Relaxed surfaces of GaInSnTe (Cc)

Miller indices refer to the conventional cell with roughly a = 9.0 Å, b = 9.0 Å, c = 7.9 Å, beta = 125.0°. A slab's termination, or an adsorbate's site, needn't be the most stable one. Unless it was free, the lattice is the bulk crystal's, which may come from another functional.

A (010) slab with H added as an adsorbate (Ga4HIn4Sn4Te4), relaxed in RPBE with the first 8 atoms held:
17
Lattice="8.0836 0 0 -2.752 7.6494 0 0 0 21.5303" pbc="T T F"
Sn 3.992 0.34 5.586
Te 6.738 3.578 5.878
Ga 6.462 0.937 6.611
In 1.041 5.193 6.567
Ga 2.777 0.787 8.058
Sn -2.552 7.564 8.291
In 5.551 4.686 8.381
Te 2.714 3.652 8.507
Te 1.334 7.501 10.532
In 6.954 0.785 10.697
Sn -1.158 3.668 10.704
Ga 1.345 4.663 10.817
Ga 5.303 4.857 12.426
Sn 2.879 3.895 12.943
In 2.726 0.921 13.085
Te 5.308 7.368 13.264
H 2.121 4.7 14.314

A (010) slab with H added as an adsorbate (Ga4HIn4Sn4Te4, net moment 0.5 μB), relaxed in RPBE with the first 8 atoms held:
17
Lattice="8.0836 0 0 -2.752 7.6494 0 0 0 21.5303" pbc="T T F"
Sn 3.992 0.34 5.586
Te 6.738 3.578 5.878
Ga 6.462 0.937 6.611
In 1.041 5.193 6.567
Ga 2.777 0.787 8.058
Sn -2.552 7.564 8.291
In 5.551 4.686 8.381
Te 2.714 3.652 8.507
Te 1.37 7.426 10.519
In 6.963 0.863 10.688
Sn 6.731 3.725 10.818
Ga 1.263 4.557 10.913
In 2.507 1.289 12.46
Sn 3.012 4.109 13.016
Ga 5.689 4.774 13.104
Te -2.65 7.52 13.214
H 6.449 4.423 14.448

A (010) slab with H added as an adsorbate (Ga4HIn4Sn4Te4, net moment 1 μB), relaxed in RPBE with the first 8 atoms held:
17
Lattice="8.0836 0 0 -2.752 7.6494 0 0 0 21.5303" pbc="T T F"
Sn 3.992 0.34 5.586
Te 6.738 3.578 5.878
Ga 6.462 0.937 6.611
In 1.041 5.193 6.567
Ga 2.777 0.787 8.058
Sn -2.552 7.564 8.291
In 5.551 4.686 8.381
Te 2.714 3.652 8.507
Te 1.319 7.491 10.541
In 6.942 0.842 10.671
Sn -1.209 3.74 10.77
Ga 1.381 4.678 10.909
Ga 5.16 4.891 12.495
In 2.758 0.87 13.06
Sn 2.751 3.81 13.13
Te 5.288 7.479 13.203
H 0.794 7.508 14.273
